Relaxed structures from a DFT study of the aqueous cleavage of the Si-N bond of Si(CH3)(OH)2-NHSiH3 (a cluster model of SiCN) by HF2⁻; 3 further explicit waters

They can include metastable forms and fragments. Learned potentials proposed many of the starting structures.

The reactants' complex (1 C, 2 F, 16 H, 1 N, 5 O and 2 Si atoms, charge -1, singlet), relaxed in B3LYP-D4 in a continuum of water:
27
pbc="F F F"
C 0.542 -1.015 -3.154
Si 0.142 -0.36 -1.472
O 0.67 1.194 -1.409
O 0.872 -1.357 -0.385
N -1.567 -0.366 -1.102
Si -2.583 -1.765 -0.897
F 0.494 -1.1 2.23
F 2.298 -0.119 3.262
O 2.543 2.411 2.339
O 0.229 2.636 0.819
O -1.497 0.639 1.688
H 1.629 -1.014 -3.335
H 0.063 -0.401 -3.933
H 0.177 -2.049 -3.262
H 0.517 1.739 -0.588
H 0.71 -1.251 0.586
H -2.063 0.421 -1.531
H -2.736 -2.574 -2.137
H -1.994 -2.639 0.146
H -3.93 -1.312 -0.472
H 1.458 -0.583 2.783
H 3.324 2.436 1.767
H 2.508 1.487 2.679
H -0.405 2.01 1.243
H 1.05 2.576 1.364
H -0.819 0.004 2.013
H -1.633 0.353 0.757

The products' complex (1 C, 2 F, 16 H, 1 N, 5 O and 2 Si atoms, charge -1, singlet), relaxed in B3LYP-D4 in a continuum of water:
27
pbc="F F F"
C 1.546 0.014 2.939
Si 0.122 -0.168 1.793
O 0.434 -1.336 0.702
O -0.272 1.26 1.125
N 1.447 1.184 -1.49
Si 2.49 -0.185 -1.73
F -2.376 1.515 -0.215
F -1.186 -0.662 2.648
O -1.2 0.69 -2.442
O -1.39 -1.777 -1.197
O -3.432 -0.776 0.43
H 1.32 0.746 3.73
H 1.792 -0.949 3.413
H 2.434 0.363 2.388
H -0.222 -1.522 -0.032
H -1.13 1.376 0.586
H 1.827 2.083 -1.786
H 3.345 0.139 -2.9
H 1.698 -1.398 -2.042
H 3.369 -0.496 -0.572
H 1.004 1.3 -0.573
H -1.686 1.06 -1.66
H -0.253 0.894 -2.243
H -1.294 -0.969 -1.759
H -2.187 -1.575 -0.652
H -3.087 0.134 0.207
H -3.113 -0.942 1.331

An intermediate (1 C, 2 F, 16 H, 1 N, 5 O and 2 Si atoms, charge -1, singlet), relaxed in B3LYP-D4 in a continuum of water:
27
pbc="F F F"
C 0.188 2.618 -0.111
Si -0.545 1.215 0.877
O -2.128 0.696 0.639
O 0.471 0.2 1.71
N -0.198 -0.044 -0.872
Si -1.413 -0.017 -2.167
F -0.944 2.139 2.249
F 0.385 -2.244 0.851
O 2.767 -2.349 -0.173
O -2.266 -2.166 1.117
O 3.199 0.248 0.824
H -0.431 2.834 -0.996
H 1.194 2.355 -0.475
H 0.264 3.54 0.484
H -2.76 1.094 1.257
H 0.485 -0.759 1.434
H 0.73 0.214 -1.221
H -2.505 -0.945 -1.815
H -1.915 1.362 -2.342
H -0.785 -0.458 -3.438
H -0.08 -0.998 -0.491
H 1.837 -2.367 0.19
H 2.663 -2.386 -1.135
H -2.368 -1.208 0.953
H -1.291 -2.301 1.038
H 2.302 0.375 1.193
H 3.144 -0.646 0.419
